Crystal record: FrAgSnCl4F2 (C2)

This crystal was derived from FrAgTiF6 (P312; itself a constructed crystal) by replacing Ti by Sn, then replacing 66.7% of the F by Cl in an ordered pattern.

How was it computed?
The DFT code relaxed the cell in HSE06, with the DFT code's soft PAW datasets, plane waves to 480 eV, Gaussian smearing of 0.02 eV, and energies, forces and stresses corrected to twice the k-points along each axis by r2SCAN's change. A copy was also relaxed with r2SCAN.

Computing times, on virtual CPUs of a shared AMD EPYC server
Method | k-points | One run
HSE06 | 3×3×3 | 77 s on 2 CPUs
r2SCAN | 5×5×4 | 2.3 min on 1 CPU
r2SCAN+SOC | 5×5×4 | 2.6 min on 2 CPUs
HISS | 3×3×3 | 88 s on 2 CPUs
One run is the wall time to compute the 9-atom cell from scratch, at fixed geometry with those k-points, plus any analysis of its bands, orbitals and charges, which differs between methods. Semilocal runs correct the energies, forces and stresses of HSE06 and HISS for a coarse k-mesh, and a single run's time leaves them out.

The cell's proportions changed by 27% as it relaxed. The HSE06 k-mesh is coarse, which can put its gap about 0.05 eV off.

What does the calculation predict?
Band gap (eV): HSE06 gives 3.94, r2SCAN gives 2.67
Formation energy (eV/atom): HSE06 gives −1.632, r2SCAN gives −1.736
Volume per atom (Å³): HSE06 gives 31.10, r2SCAN gives 29.31
Bulk modulus (GPa): HSE06 gives 8, r2SCAN gives 12

In HSE06 the gap is indirect.

What is known of its stability?
At 0 K, PBEsol in a DFT program finds no imaginary vibration at the zone centre, though the machine-learned potential PET-MAD-S 1.6+D3(BJ) finds almost no stiffness against one strain.

Where are the atoms?
The crystal is monoclinic (C2). Its primitive cell in JSON:
{"lattice_angstrom": [[6.9322, 0.3847, 0.3031], [-3.1329, 5.4263, -0.6062], [0.3175, -0.55, 7.2704]], "species": ["Cl", "Cl", "Cl", "Cl", "F", "F", "Sn", "Ag", "Fr"], "fractional": [[0.4097, 0.0812, 0.7004], [0.9655, 0.3928, 0.7059], [0.9655, 0.5727, 0.2941], [0.4097, 0.3285, 0.2996], [0.6681, 0.6265, 0.6519], [0.6681, 0.0416, 0.3481], [0.6829, 0.3414, 0.5], [0.3253, 0.6626, 0.5], [0.9053, 0.9526, 0.0]]}